Relaxed point defects in Bi4Si3O12 (I-43d)

Each is one defect in a periodic cell, named by the atoms that it adds and removes. Nearby atoms may have rearranged, and its site needn't be the most stable one. Unless it was free, the lattice is the bulk crystal's, which may come from another functional.

O in place of one Bi atom (Bi15O49Si12, charge -3), loosely relaxed in r2SCAN:
76
Lattice="0 0 -10.3084 0 10.3084 0 10.3084 0 0" pbc="T T T"
Si 2.578 3.975 -10.265
O 1.192 6.95 -9.974
O 9.126 8.309 -9.952
O 8.856 2.174 -9.686
Bi 9.557 4.163 -9.476
O 1.372 3.424 -9.377
O 3.512 4.871 -9.242
O 7.052 0.374 -9.123
Si 0.029 7.657 -9.065
O 3.171 0.72 -8.967
O 7.244 4.596 -9.041
Bi 3.457 6.943 -8.588
Bi 6.923 8.568 -8.599
O 4.834 9.065 -8.356
O 5.55 6.457 -8.234
O 9.655 6.46 -8.178
O 0.777 8.747 -8.164
Si 6.409 5.141 -7.769
Si 3.918 10.301 -7.758
O 0.318 1.451 -7.598
O 9.513 3.797 -7.333
O 5.513 3.894 -7.188
O 4.779 1.146 -6.952
Bi 3.384 3.396 -7.01
Bi 6.888 1.732 -6.881
O 3.035 9.526 -6.605
O 1.365 1.449 -6.469
O 7.316 5.664 -6.513
Si 10.3 2.636 -6.42
O 3.184 5.536 -6.433
O 7.145 9.909 -6.398
Bi 0.901 9.405 -6.151
Bi 9.457 5.923 -6.072
O 8.928 8.082 -5.81
O 1.338 7.272 -5.698
O 0.953 3.688 -5.551
O 9.074 1.99 -5.53
Si 2.616 6.421 -5.179
Si 7.745 8.993 -5.183
O 3.853 3.124 -4.869
O 6.385 2.055 -4.78
O 3.848 7.339 -4.63
O 6.522 8.108 -4.563
Bi 5.98 5.994 -4.325
Bi 4.299 9.513 -4.334
O 8.325 9.904 -3.959
Si 5.08 2.561 -3.921
O 2.129 5.545 -3.884
O 2.173 9.675 -3.882
O 8.115 5.696 -3.848
Bi 1.714 3.45 -3.509
Bi 8.578 1.715 -3.438
O 0.369 1.187 -3.313
O 4.502 1.321 -3.059
O 9.909 3.885 -3.088
O 5.594 3.818 -3.011
Si 1.268 10.297 -2.656
Si 8.982 5.129 -2.587
O 4.571 8.937 -2.256
O 5.746 6.497 -2.2
O 0.375 9.045 -2.098
O 9.897 6.358 -2.024
Bi 1.725 6.861 -1.768
Bi 8.59 8.585 -1.742
O 2.131 0.628 -1.475
O 8.034 4.541 -1.417
O 8.287 0.377 -1.257
O 2.032 4.764 -1.296
Si 5.163 7.748 -1.33
Bi 5.957 4.251 -0.828
Bi 4.073 0.834 -0.694
O 6.459 2.152 -0.644
O 3.69 2.94 -0.584
O 3.914 7.232 -0.416
O 6.398 8.305 -0.418
Si 7.699 1.278 -0.019

O in place of one Bi atom (Bi15O49Si12, charge -5), loosely relaxed in r2SCAN:
76
Lattice="0 0 -10.3084 0 10.3084 0 10.3084 0 0" pbc="T T T"
O 8.948 2.184 -9.973
O 1.234 7.012 -9.985
O 9.083 8.216 -10.01
O 1.401 3.313 -9.479
Bi 9.63 4.132 -9.512
O 3.517 4.847 -9.292
O 7.16 0.413 -9.066
Si 0.04 7.702 -9.101
O 3.213 0.785 -8.978
O 7.295 4.591 -9.035
Bi 6.925 8.585 -8.615
Bi 3.457 6.86 -8.54
O 4.851 9.104 -8.368
O 5.582 6.45 -8.285
O 0.676 8.917 -8.28
O 9.757 6.479 -8.185
Si 3.955 0.045 -7.761
Si 6.449 5.137 -7.764
O 9.644 3.654 -7.445
O 5.557 3.909 -7.199
O 9.523 1.067 -7.084
O 4.795 1.198 -6.959
Bi 3.524 3.176 -6.992
Bi 7.317 1.66 -6.815
O 2.998 9.603 -6.661
O 3.215 5.488 -6.481
O 7.327 5.705 -6.512
Si 10.264 2.497 -6.369
O 7.072 9.844 -6.374
O 1.423 1.653 -6.285
Bi 0.767 9.786 -6.317
Bi 9.607 5.961 -6.079
O 1.297 7.175 -5.785
O 8.94 8.09 -5.791
O 0.799 3.837 -5.523
O 8.948 2.483 -5.258
Si 2.605 6.391 -5.259
Si 7.758 8.981 -5.163
O 3.968 3.149 -4.866
O 3.844 7.352 -4.753
O 6.424 1.894 -4.684
O 6.562 8.087 -4.495
Bi 6.052 5.977 -4.355
Bi 4.216 9.507 -4.389
O 8.339 9.957 -3.992
Si 5.139 2.512 -3.894
O 2.208 5.545 -3.897
O 2.145 9.686 -3.857
O 8.165 5.686 -3.835
Bi 1.679 3.428 -3.646
O 0.318 1.181 -3.287
Bi 8.504 1.773 -3.299
O 4.442 1.326 -3.042
O 5.702 3.764 -2.994
O 9.941 3.87 -2.908
Si 9.011 5.145 -2.552
Si 1.23 10.301 -2.645
O 4.544 8.895 -2.299
O 5.71 6.463 -2.204
O 0.345 9.047 -2.08
O 9.938 6.386 -2.038
Bi 1.784 6.871 -1.78
Bi 8.575 8.523 -1.79
O 2.092 0.591 -1.433
O 8.023 4.655 -1.375
O 8.175 0.267 -1.257
O 2.054 4.789 -1.301
Si 5.142 7.731 -1.348
Bi 5.977 4.25 -0.816
Bi 4.069 0.803 -0.743
O 6.45 2.134 -0.624
O 3.718 2.925 -0.641
O 3.907 7.233 -0.411
O 6.377 8.307 -0.44
Si 7.71 1.255 -0.044
Si 2.603 3.947 -0.007

O in place of one Bi atom (Bi15O49Si12, charge -2, atomic moments summing to 0.9 μB), loosely relaxed in r2SCAN:
76
Lattice="0 0 -10.3084 0 10.3084 0 10.3084 0 0" pbc="T T T"
Si 2.552 3.964 -10.246
O 1.186 6.965 -9.972
O 9.145 8.366 -9.939
O 8.847 2.223 -9.676
Bi 9.535 4.213 -9.522
O 1.324 3.396 -9.39
O 3.459 4.87 -9.213
O 7.11 0.367 -9.103
Si 0.039 7.694 -9.059
O 3.08 0.595 -8.968
O 7.238 4.628 -9.041
Bi 3.44 6.957 -8.608
Bi 6.954 8.561 -8.6
O 4.863 9.09 -8.443
O 5.529 6.47 -8.237
O 9.645 6.512 -8.167
O 0.803 8.765 -8.142
Si 6.413 5.177 -7.762
Si 3.93 10.247 -7.761
O 0.393 1.527 -7.436
O 9.483 3.882 -7.335
O 1.709 1.201 -7.1
O 5.536 3.936 -7.139
O 4.727 1.171 -7.018
Bi 3.396 3.437 -6.963
Bi 6.831 1.729 -6.901
O 3.138 9.415 -6.576
O 7.312 5.752 -6.519
Si 10.16 2.762 -6.401
O 3.16 5.566 -6.404
O 7.077 9.913 -6.385
Bi 9.417 6.038 -6.063
Bi 0.98 9.382 -6.127
O 8.936 8.156 -5.801
O 1.329 7.298 -5.651
O 8.999 2.028 -5.553
O 1.11 3.347 -5.585
Si 7.707 9.019 -5.176
Si 2.594 6.416 -5.134
O 6.35 2.009 -4.779
O 3.853 3.129 -4.824
O 6.508 8.093 -4.569
O 3.811 7.305 -4.508
Bi 5.976 5.974 -4.306
Bi 4.329 9.475 -4.297
Si 5.084 2.558 -3.893
O 2.025 5.491 -3.913
O 2.193 9.695 -3.885
O 8.267 9.924 -3.943
O 8.11 5.718 -3.848
O 0.334 1.167 -3.365
Bi 8.535 1.709 -3.405
Bi 1.724 3.389 -3.426
O 9.91 3.897 -3.178
O 4.509 1.332 -3.003
O 5.636 3.811 -3.003
Si 1.257 10.307 -2.678
Si 8.986 5.121 -2.608
O 5.759 6.491 -2.198
O 4.614 8.962 -2.209
O 0.392 9.047 -2.102
O 9.886 6.342 -2.004
Bi 1.709 6.86 -1.766
Bi 8.601 8.604 -1.72
O 2.105 0.706 -1.517
O 8.064 4.485 -1.434
O 8.305 0.416 -1.261
O 2.004 4.747 -1.286
Si 5.184 7.734 -1.312
Bi 4.059 0.836 -0.75
Bi 5.976 4.243 -0.821
O 6.435 2.139 -0.606
O 3.683 2.942 -0.55
O 3.924 7.206 -0.423
O 6.437 8.267 -0.406
Si 7.708 1.291 -0.003

O in place of one Bi atom (Bi15O49Si12, charge -4, atomic moments summing to 0.9 μB), loosely relaxed in r2SCAN:
76
Lattice="0 0 -10.3084 0 10.3084 0 10.3084 0 0" pbc="T T T"
Si 2.613 3.956 -10.304
O 1.248 7.034 -9.974
O 9.106 8.25 -10.002
O 8.954 2.168 -9.905
O 1.39 3.306 -9.512
Bi 9.628 4.12 -9.507
O 3.5 4.824 -9.222
O 7.122 0.404 -9.092
Si 0.044 7.704 -9.091
O 3.19 0.736 -8.993
O 7.246 4.517 -9.013
Bi 3.474 6.891 -8.565
Bi 6.945 8.594 -8.612
O 4.853 9.089 -8.378
O 5.578 6.431 -8.253
O 9.742 6.485 -8.183
O 0.691 8.889 -8.229
Si 3.958 0.032 -7.778
Si 6.443 5.12 -7.75
O 9.708 3.714 -7.417
O 9.588 1.05 -7.061
O 5.542 3.918 -7.099
O 4.825 1.215 -7.027
Bi 3.426 3.307 -6.972
Bi 7.035 1.703 -6.823
O 1.327 1.604 -6.653
O 3.044 9.622 -6.626
O 3.154 5.494 -6.456
O 7.371 5.699 -6.534
Si 10.239 2.516 -6.373
O 7.065 9.856 -6.386
Bi 0.844 9.62 -6.248
Bi 9.562 5.949 -6.096
O 1.338 7.278 -5.78
O 8.956 8.097 -5.823
O 0.907 3.637 -5.453
O 8.897 2.511 -5.315
Si 2.596 6.424 -5.227
Si 7.771 8.995 -5.183
O 3.889 3.116 -4.854
O 6.357 1.899 -4.728
O 3.864 7.332 -4.717
O 6.598 8.084 -4.496
Bi 6.058 5.975 -4.339
Bi 4.281 9.502 -4.348
O 8.358 9.969 -4.019
Si 5.09 2.517 -3.898
O 2.118 5.574 -3.901
O 2.193 9.684 -3.858
O 8.184 5.674 -3.848
Bi 1.707 3.442 -3.5
O 0.358 1.194 -3.365
Bi 8.54 1.771 -3.355
O 4.443 1.308 -3.048
O 5.667 3.764 -3.01
O 9.944 3.864 -2.887
Si 1.251 0.007 -2.672
Si 9.016 5.15 -2.545
O 4.548 8.882 -2.272
O 5.74 6.464 -2.214
O 0.355 9.064 -2.121
O 9.941 6.388 -2.02
Bi 1.771 6.902 -1.776
Bi 8.584 8.544 -1.785
O 2.086 0.634 -1.454
O 8.014 4.657 -1.383
O 8.215 0.294 -1.264
O 2.091 4.826 -1.283
Si 5.169 7.716 -1.337
Bi 5.976 4.246 -0.808
Bi 4.058 0.81 -0.736
O 6.474 2.146 -0.64
O 3.718 2.93 -0.632
O 3.94 7.193 -0.405
O 6.402 8.295 -0.435
Si 7.721 1.259 -0.042

Si in place of one O atom (Bi16O47Si13, charge +2), loosely relaxed in r2SCAN:
76
Lattice="0 0 -10.3084 0 10.3084 0 10.3084 0 0" pbc="T T T"
Si 2.655 3.905 -10.252
Si 7.77 1.322 -10.238
Bi 0.53 10.154 -10.096
O 9.036 8.197 -9.894
O 1.129 6.926 -9.834
O 8.72 2.372 -9.466
O 1.475 3.101 -9.399
Bi 9.328 4.428 -9.396
O 7.058 0.444 -9.058
O 3.381 4.837 -9.14
O 7.276 4.862 -8.985
Si 10.226 7.569 -8.946
Bi 3.355 6.933 -8.569
Bi 6.734 8.638 -8.617
O 4.59 9.337 -8.615
O 2.631 0.912 -8.47
Si 1.171 1.759 -8.484
O 5.465 6.557 -8.155
O 0.541 8.843 -8.105
O 9.597 6.445 -7.994
Si 6.418 5.313 -7.672
Si 3.806 0.073 -7.642
O 9.568 3.898 -7.208
O 5.623 3.997 -7.124
O 4.756 1.233 -7.013
Bi 6.914 1.694 -6.923
Bi 3.54 3.51 -6.849
Si 0.066 2.668 -6.509
O 3.054 9.514 -6.493
O 3.173 5.598 -6.361
O 7.3 5.879 -6.421
O 7.083 9.891 -6.33
Bi 9.394 5.994 -5.859
Bi 0.889 9.359 -5.933
O 9.272 1.749 -5.705
O 1.336 7.32 -5.67
O 1.284 3.183 -5.562
O 9.021 8.184 -5.614
Si 2.598 6.446 -5.095
Si 7.72 9.028 -5.098
O 6.472 2.027 -4.766
O 3.994 3.232 -4.749
O 3.822 7.332 -4.49
O 6.524 8.099 -4.479
Bi 4.401 9.422 -4.366
Bi 5.964 5.983 -4.261
Si 5.22 2.591 -3.881
O 2.015 5.546 -3.863
O 2.237 9.696 -3.947
O 8.216 9.949 -3.826
O 8.078 5.75 -3.74
Bi 8.654 1.76 -3.575
Bi 1.757 3.405 -3.427
O 0.463 1.235 -3.31
O 9.938 3.968 -3.247
O 4.574 1.356 -3.016
O 5.801 3.806 -2.969
Si 1.306 10.269 -2.757
Si 9.009 5.124 -2.556
O 0.336 9.028 -2.297
O 4.551 8.975 -2.217
O 5.72 6.468 -2.114
O 9.854 6.385 -1.939
Bi 8.548 8.516 -1.782
Bi 1.696 6.791 -1.679
O 2.152 0.487 -1.442
O 8.156 4.468 -1.328
Si 5.115 7.745 -1.29
O 1.902 4.679 -1.161
Bi 4.361 0.813 -0.967
O 8.748 0.365 -0.885
Bi 6.031 4.229 -0.868
O 6.577 2.016 -0.818
O 3.773 2.915 -0.579
O 3.871 7.209 -0.38
O 6.354 8.402 -0.438

Si in place of one O atom (Bi16O47Si13, charge +4), loosely relaxed in r2SCAN:
76
Lattice="0 0 -10.3084 0 10.3084 0 10.3084 0 0" pbc="T T T"
Si 7.653 1.337 -10.289
Si 2.645 3.911 -10.282
Bi 0.088 0.075 -10.244
O 9.23 8.463 -9.985
O 1.21 7.046 -9.857
O 8.929 2.185 -9.704
O 1.506 2.93 -9.495
Bi 9.341 4.365 -9.486
O 7.039 0.458 -9.067
O 3.262 4.786 -9.073
O 7.299 4.614 -8.964
Si 10.304 7.666 -8.971
Bi 3.393 6.906 -8.582
Bi 6.751 8.629 -8.561
O 2.688 0.814 -8.524
O 4.638 9.248 -8.52
Si 1.542 1.91 -8.252
O 5.533 6.472 -8.299
O 9.54 6.514 -8.148
O 0.577 8.953 -8.138
Si 6.44 5.241 -7.719
Si 3.855 0.018 -7.593
O 9.632 3.829 -7.299
O 5.601 3.976 -7.098
O 4.756 1.244 -7.039
Bi 6.89 1.706 -6.892
Bi 3.555 3.528 -6.789
O 7.31 5.851 -6.485
Si 0.029 2.694 -6.417
O 3.052 9.566 -6.415
O 3.219 5.583 -6.333
O 7.076 9.895 -6.348
Bi 9.394 6.022 -5.958
Bi 0.879 9.334 -5.943
O 9.266 1.727 -5.694
O 1.356 7.296 -5.73
O 9.004 8.167 -5.704
O 1.262 3.189 -5.519
Si 2.597 6.434 -5.083
Si 7.721 9.015 -5.133
O 6.451 1.971 -4.739
O 3.985 3.22 -4.726
O 3.82 7.306 -4.454
O 6.522 8.111 -4.492
Bi 5.983 5.977 -4.304
Bi 4.355 9.395 -4.278
Si 5.215 2.58 -3.852
O 1.98 5.544 -3.859
O 8.31 9.88 -3.857
O 8.122 5.774 -3.798
O 2.142 9.517 -3.79
Bi 8.634 1.716 -3.538
Bi 1.739 3.421 -3.371
O 0.458 1.216 -3.269
O 9.92 3.94 -3.207
O 4.542 1.365 -2.978
O 5.828 3.813 -2.982
Si 9.017 5.152 -2.582
Si 1.319 10.297 -2.65
O 5.792 6.509 -2.168
O 4.574 8.992 -2.129
O 9.864 6.435 -1.979
Bi 8.396 8.417 -1.864
O 0.296 9.227 -1.855
Bi 1.724 6.806 -1.689
O 2.132 0.548 -1.341
O 8.149 4.563 -1.32
Si 5.15 7.721 -1.276
O 8.457 0.337 -1.067
O 1.817 4.704 -1.123
Bi 4.312 0.868 -0.925
Bi 5.99 4.333 -0.897
O 6.486 2.144 -0.744
O 3.781 3.001 -0.664
O 3.926 7.095 -0.395
O 6.428 8.312 -0.41

Si in place of one O atom (Bi16O47Si13, charge -2), loosely relaxed in r2SCAN:
76
Lattice="0 0 -10.3084 0 10.3084 0 10.3084 0 0" pbc="T T T"
Si 7.732 1.268 -10.302
O 1.216 2.951 -10.056
O 1.278 7.196 -9.965
O 9.133 8.358 -9.965
O 8.891 2.152 -9.577
Bi 0.85 0.829 -9.388
Bi 9.406 4.286 -9.444
O 7.086 0.301 -9.167
O 3.052 0.271 -9.121
O 2.902 4.757 -9.085
Si 0.049 7.763 -9.058
O 7.305 4.585 -8.999
Bi 6.958 8.517 -8.607
Bi 3.405 6.816 -8.529
O 5.44 6.151 -8.351
O 4.869 8.927 -8.384
O 9.766 6.504 -8.211
O 0.572 8.962 -8.103
Si 3.935 10.14 -7.806
Si 6.552 5.168 -7.667
O 4.768 1.128 -7.258
O 9.323 3.943 -7.275
Si 1.426 1.709 -6.981
Bi 3.62 3.326 -7.038
Bi 6.913 1.73 -6.848
O 6.036 3.923 -6.76
O 7.364 6.145 -6.64
O 3.137 9.41 -6.573
O 3.289 5.46 -6.359
O 7.063 9.832 -6.372
Si 10.079 2.948 -6.215
Bi 9.537 6.131 -6.034
Bi 0.98 9.512 -5.936
O 1.423 7.181 -5.824
O 9.008 8.219 -5.673
O 8.875 2.088 -5.486
O 0.506 3.968 -5.175
Si 2.667 6.38 -5.176
Si 7.73 9.029 -5.124
O 6.292 1.836 -4.772
O 3.875 3.105 -4.823
O 3.897 7.318 -4.612
Bi 6.072 5.957 -4.364
O 6.577 8.09 -4.433
Bi 4.384 9.425 -4.329
Si 5.097 2.535 -3.906
O 8.251 9.975 -3.895
O 2.164 5.591 -3.831
O 8.194 5.569 -3.819
O 2.262 9.712 -3.836
Bi 1.671 3.512 -3.406
O 0.367 1.18 -3.322
Bi 8.54 1.737 -3.34
O 4.516 1.332 -2.978
O 5.736 3.757 -3.015
O 9.931 3.818 -2.658
Si 1.317 0.032 -2.649
Si 9.037 5.163 -2.48
O 5.712 6.431 -2.235
O 4.553 8.896 -2.177
O 0.441 9.099 -2.053
O 9.971 6.433 -2.045
Bi 1.825 6.934 -1.763
Bi 8.642 8.591 -1.763
O 2.217 0.677 -1.468
O 2.128 4.797 -1.347
Si 5.175 7.662 -1.302
O 8.389 0.416 -1.23
O 8.048 4.799 -1.235
Bi 4.277 0.811 -0.859
Bi 5.956 4.316 -0.862
O 6.561 2.203 -0.64
O 3.815 2.944 -0.47
O 3.964 7.057 -0.387
O 6.44 8.214 -0.435
Si 2.512 3.853 -0.068

Si in place of one O atom (Bi16O47Si13, charge +3, atomic moments summing to 0.7 μB), loosely relaxed in r2SCAN:
76
Lattice="0 0 -10.3084 0 10.3084 0 10.3084 0 0" pbc="T T T"
Si 2.614 3.91 -10.254
Bi 0.115 0.144 -10.167
O 9.17 8.431 -9.973
O 1.206 7.069 -9.864
O 8.935 2.173 -9.803
O 1.475 2.98 -9.451
Bi 9.354 4.357 -9.478
O 7.075 0.46 -9.07
O 3.289 4.798 -9.082
O 7.302 4.607 -8.963
Si 10.282 7.671 -8.992
Bi 3.406 6.909 -8.584
Bi 6.76 8.636 -8.581
O 2.75 0.896 -8.495
O 4.645 9.276 -8.528
Si 1.368 1.77 -8.344
O 5.54 6.464 -8.295
O 0.552 8.964 -8.156
O 9.576 6.498 -8.141
Si 6.447 5.233 -7.712
Si 3.864 0.046 -7.591
O 9.613 3.809 -7.304
O 5.619 3.976 -7.075
O 4.796 1.218 -6.972
Bi 6.91 1.713 -6.868
Bi 3.544 3.518 -6.786
Si 0.092 2.677 -6.451
O 7.328 5.857 -6.491
O 3.053 9.56 -6.436
O 7.118 9.897 -6.361
O 3.239 5.597 -6.325
Bi 9.411 5.997 -5.963
Bi 0.887 9.342 -5.95
O 9.316 1.735 -5.681
O 1.364 7.305 -5.723
O 9.023 8.148 -5.713
O 1.259 3.268 -5.505
Si 2.612 6.445 -5.082
Si 7.746 9.008 -5.147
O 6.452 1.979 -4.722
O 3.979 3.214 -4.703
O 3.828 7.328 -4.455
O 6.54 8.109 -4.51
Bi 5.99 5.986 -4.303
Bi 4.365 9.42 -4.286
O 1.996 5.559 -3.854
O 8.334 9.883 -3.885
Si 5.211 2.581 -3.836
O 8.124 5.749 -3.801
O 2.177 9.586 -3.818
Bi 8.659 1.713 -3.537
Bi 1.747 3.436 -3.37
O 0.467 1.218 -3.212
O 9.92 3.928 -3.176
O 4.549 1.36 -2.956
O 5.816 3.818 -2.964
Si 9.006 5.137 -2.569
Si 1.296 10.252 -2.641
O 5.777 6.513 -2.171
O 4.569 8.996 -2.142
O 9.858 6.403 -1.956
O 0.292 9.106 -1.995
Bi 8.437 8.454 -1.866
Bi 1.699 6.823 -1.695
O 2.101 0.456 -1.295
O 8.118 4.553 -1.32
Si 5.142 7.732 -1.28
O 8.376 0.332 -1.143
O 1.806 4.714 -1.104
Bi 4.291 0.867 -0.898
Bi 5.972 4.344 -0.882
O 6.434 2.154 -0.706
O 3.733 2.985 -0.658
O 3.92 7.111 -0.396
O 6.403 8.324 -0.406
Si 7.635 1.319 -0.025

Si in place of one O atom (Bi16O47Si13, charge +1, atomic moments summing to 0.8 μB), loosely relaxed in r2SCAN:
76
Lattice="0 0 -10.3084 0 10.3084 0 10.3084 0 0" pbc="T T T"
Si 7.773 1.357 -10.296
Si 2.606 3.869 -10.243
Bi 1.383 9.865 -10.04
O 1.036 6.83 -9.864
O 9.012 8.266 -9.869
O 8.883 2.314 -9.617
O 1.427 3.013 -9.451
Bi 9.359 4.394 -9.446
O 7.16 0.454 -9.078
O 3.252 4.814 -9.091
O 7.278 4.771 -8.99
Si 10.182 7.566 -8.966
Bi 3.345 6.912 -8.576
Bi 6.75 8.699 -8.611
O 4.634 9.482 -8.566
Si 1.142 1.661 -8.531
O 5.455 6.506 -8.214
O 2.693 1.179 -8.053
O 0.654 8.694 -8.066
O 9.5 6.447 -8.033
Si 6.413 5.283 -7.699
Si 3.855 0.127 -7.503
O 9.552 3.867 -7.259
O 5.616 3.977 -7.138
Bi 6.964 1.737 -6.899
O 4.826 1.208 -6.779
Bi 3.532 3.485 -6.813
Si 0.012 2.601 -6.573
O 3.081 9.443 -6.467
O 3.159 5.617 -6.357
O 7.281 5.858 -6.445
O 7.127 9.917 -6.369
Bi 0.884 9.331 -5.953
Bi 9.377 5.967 -5.904
O 9.197 1.753 -5.729
O 9.006 8.155 -5.664
O 1.249 3.102 -5.623
O 1.302 7.307 -5.595
Si 2.58 6.43 -5.072
Si 7.72 9.019 -5.143
O 6.518 2.156 -4.773
O 3.975 3.232 -4.699
O 6.491 8.102 -4.57
O 3.79 7.307 -4.427
Bi 5.957 5.985 -4.267
Bi 4.363 9.405 -4.331
O 2.18 9.669 -3.961
Si 5.242 2.628 -3.866
O 1.996 5.49 -3.87
O 8.227 9.924 -3.88
O 8.071 5.722 -3.791
Bi 8.581 1.728 -3.509
Bi 1.699 3.35 -3.456
O 0.399 1.213 -3.437
O 9.896 3.933 -3.239
O 4.712 1.339 -3.011
O 5.777 3.843 -2.927
Si 1.277 0.019 -2.785
Si 8.99 5.13 -2.581
O 5.78 6.553 -2.154
O 4.457 8.967 -2.174
O 0.368 9.124 -2.152
O 9.875 6.372 -2.009
Bi 1.672 6.739 -1.691
Bi 8.537 8.655 -1.705
O 2.207 0.722 -1.635
O 8.123 4.525 -1.334
Si 5.103 7.754 -1.281
O 8.39 0.469 -1.218
O 1.878 4.631 -1.173
Bi 4.401 0.849 -0.948
Bi 5.992 4.33 -0.821
O 6.486 2.182 -0.614
O 3.788 2.931 -0.525
O 3.915 7.091 -0.38
O 6.307 8.457 -0.422

Si in place of one O atom (Bi16O47Si13, charge -1, atomic moments summing to 0.6 μB), loosely relaxed in r2SCAN:
76
Lattice="0 0 -10.3084 0 10.3084 0 10.3084 0 0" pbc="T T T"
Si 7.738 1.27 -10.306
O 9.141 8.344 -9.96
O 1.272 7.145 -9.95
O 1.307 2.943 -9.82
O 8.914 2.157 -9.606
Bi 0.835 0.756 -9.453
Bi 9.405 4.292 -9.449
O 3.033 0.291 -9.143
O 7.11 0.321 -9.145
O 3.103 4.762 -9.112
Si 0.04 7.721 -9.055
O 7.304 4.596 -8.999
Bi 3.428 6.859 -8.578
Bi 6.944 8.517 -8.621
O 4.867 8.975 -8.391
O 5.486 6.269 -8.338
O 9.751 6.484 -8.187
O 0.599 8.919 -8.106
Si 3.92 10.182 -7.822
Si 6.531 5.195 -7.692
O 4.757 1.177 -7.285
O 9.299 3.929 -7.266
Si 1.4 1.672 -7.016
Bi 3.65 3.407 -6.972
Bi 6.91 1.696 -6.868
O 5.896 3.943 -6.864
O 7.37 6.074 -6.599
O 3.122 9.455 -6.585
O 3.193 5.518 -6.376
O 7.103 9.842 -6.38
Si 10.056 2.928 -6.212
Bi 9.5 6.086 -6.016
Bi 0.97 9.411 -5.96
O 1.409 7.283 -5.707
O 9.059 8.227 -5.655
O 8.89 2.035 -5.485
O 0.523 3.935 -5.187
Si 2.663 6.414 -5.133
Si 7.755 9.031 -5.125
O 6.286 1.858 -4.796
O 3.882 3.152 -4.796
O 3.913 7.323 -4.596
O 6.593 8.083 -4.47
Bi 6.064 5.965 -4.342
Bi 4.387 9.442 -4.331
Si 5.107 2.542 -3.901
O 2.237 9.693 -3.874
O 8.25 9.965 -3.882
O 2.151 5.591 -3.819
O 8.197 5.559 -3.828
Bi 1.661 3.503 -3.385
O 0.366 1.176 -3.332
Bi 8.539 1.725 -3.338
O 4.513 1.322 -3.001
O 5.758 3.748 -3.003
Si 1.309 0.016 -2.669
O 9.922 3.804 -2.671
Si 9.03 5.15 -2.48
O 5.745 6.452 -2.23
O 4.549 8.906 -2.201
O 0.437 9.084 -2.064
O 9.957 6.422 -2.042
Bi 1.796 6.899 -1.75
Bi 8.633 8.584 -1.76
O 2.211 0.669 -1.491
O 2.042 4.757 -1.288
Si 5.18 7.683 -1.316
O 8.396 0.409 -1.226
O 8.044 4.776 -1.237
Bi 4.275 0.804 -0.878
Bi 5.946 4.309 -0.858
O 6.56 2.197 -0.64
O 3.809 2.929 -0.545
O 3.968 7.077 -0.406
O 6.429 8.265 -0.444
Si 2.552 3.842 -0.03

Si in place of one O atom (Bi16O47Si13, charge -3, atomic moments summing to 0.7 μB), loosely relaxed in r2SCAN:
76
Lattice="0 0 -10.3084 0 10.3084 0 10.3084 0 0" pbc="T T T"
Si 7.711 1.263 -10.3
O 1.157 2.954 -10.094
O 1.26 7.158 -10.022
O 9.147 8.365 -9.96
O 8.877 2.141 -9.588
Bi 9.407 4.267 -9.455
Bi 0.822 0.801 -9.378
O 7.046 0.301 -9.174
O 3.058 0.174 -9.101
O 2.812 4.757 -9.078
Si 0.07 7.736 -9.082
O 7.279 4.522 -8.977
Bi 6.976 8.528 -8.576
Bi 3.402 6.818 -8.521
O 5.411 6.086 -8.402
O 4.89 8.88 -8.295
O 9.789 6.488 -8.22
O 0.646 8.894 -8.115
Si 3.923 10.096 -7.762
Si 6.548 5.175 -7.657
O 9.318 3.931 -7.289
O 4.739 1.051 -7.135
Bi 3.582 3.356 -7.092
Si 1.44 1.703 -7.025
Bi 6.853 1.782 -6.841
O 7.364 6.25 -6.731
O 6.114 4.015 -6.61
O 3.107 9.339 -6.553
O 3.349 5.633 -6.418
O 7.111 9.859 -6.391
Si 10.088 2.933 -6.246
Bi 9.518 6.122 -6.039
Bi 0.975 9.532 -5.96
O 1.365 7.203 -5.729
O 9.016 8.219 -5.659
O 8.894 2.056 -5.518
O 0.478 3.955 -5.183
Si 2.675 6.432 -5.18
Si 7.73 9.035 -5.134
O 6.315 1.843 -4.741
O 3.904 3.141 -4.743
O 3.873 7.355 -4.53
O 6.567 8.094 -4.469
Bi 6.059 5.939 -4.366
Bi 4.394 9.454 -4.321
Si 5.123 2.552 -3.864
O 2.217 5.557 -3.871
O 8.237 9.967 -3.887
O 8.176 5.556 -3.836
O 2.26 9.725 -3.85
Bi 8.533 1.748 -3.368
Bi 1.702 3.492 -3.45
O 0.355 1.166 -3.349
O 5.805 3.762 -2.981
O 4.577 1.329 -2.939
Si 1.315 0.038 -2.662
O 9.923 3.815 -2.673
Si 9.034 5.158 -2.499
O 5.739 6.445 -2.244
O 4.586 8.919 -2.175
O 9.974 6.438 -2.101
O 0.439 9.108 -2.057
Bi 1.841 6.918 -1.79
Bi 8.643 8.594 -1.761
O 2.234 0.692 -1.507
O 2.128 4.792 -1.368
Si 5.187 7.668 -1.307
O 8.361 0.411 -1.231
O 8.055 4.831 -1.23
Bi 4.272 0.82 -0.831
Bi 5.963 4.329 -0.823
O 6.551 2.214 -0.632
O 3.781 2.954 -0.487
O 3.964 7.054 -0.421
O 6.443 8.203 -0.414
Si 2.468 3.847 -0.074
